Relaxed point defects in Nb9Ni2S6 (P-62m)

Each is one defect in a periodic cell, named by the atoms that it adds and removes. Nearby atoms may have rearranged, and its site needn't be the most stable one. Unless it was free, the lattice is the bulk crystal's, which may come from another functional.

One interstitial He atom (HeNb27Ni6S18), relaxed in r2SCAN+rVV10 with the lattice free:
52
Lattice="0 0 10.1623 5.102 8.8369 0 -10.204 0 0" pbc="T T T"
S -7.145 0 0.007
Nb -4.623 0 0.007
S -1.53 2.649 0.007
Ni -5.102 2.946 0.007
Nb 2.311 4.003 0.007
Nb -2.791 4.833 0.007
Ni 0 5.891 0.007
S 3.572 6.187 0.007
S -2.779 0 1.7
Nb -6.52 1.743 1.7
Nb -3.351 2.319 1.7
S 1.389 2.406 1.7
Nb -0.333 4.062 1.7
Nb -5.435 4.775 1.7
S -3.713 6.431 1.7
Nb 1.751 6.518 1.7
Nb -1.418 7.094 1.7
S -7.143 0 3.394
Nb -4.622 0 3.393
S -1.53 2.651 3.394
Ni -5.102 2.946 3.392
Nb 2.311 4.003 3.393
Nb -2.791 4.834 3.393
Ni 0 5.891 3.392
S 3.572 6.186 3.394
S -2.779 0 5.085
Nb -6.52 1.744 5.087
Nb -3.353 2.319 5.087
S 1.389 2.407 5.085
Nb -0.332 4.063 5.087
Nb -5.434 4.774 5.087
S -3.713 6.43 5.085
Nb 1.749 6.518 5.087
Nb -1.418 7.093 5.087
S -7.136 0 6.781
Nb -4.619 0 6.782
He 0 0 6.805
S -1.534 2.657 6.781
Ni -5.102 2.946 6.783
Nb 2.31 4 6.782
Nb -2.792 4.837 6.782
Ni 0 5.891 6.783
S 3.568 6.18 6.781
S -2.78 0 8.479
Nb -6.52 1.743 8.475
Nb -3.351 2.319 8.475
S 1.39 2.408 8.479
Nb -0.333 4.062 8.475
Nb -5.435 4.775 8.475
S -3.712 6.429 8.479
Nb 1.751 6.518 8.475
Nb -1.418 7.094 8.475
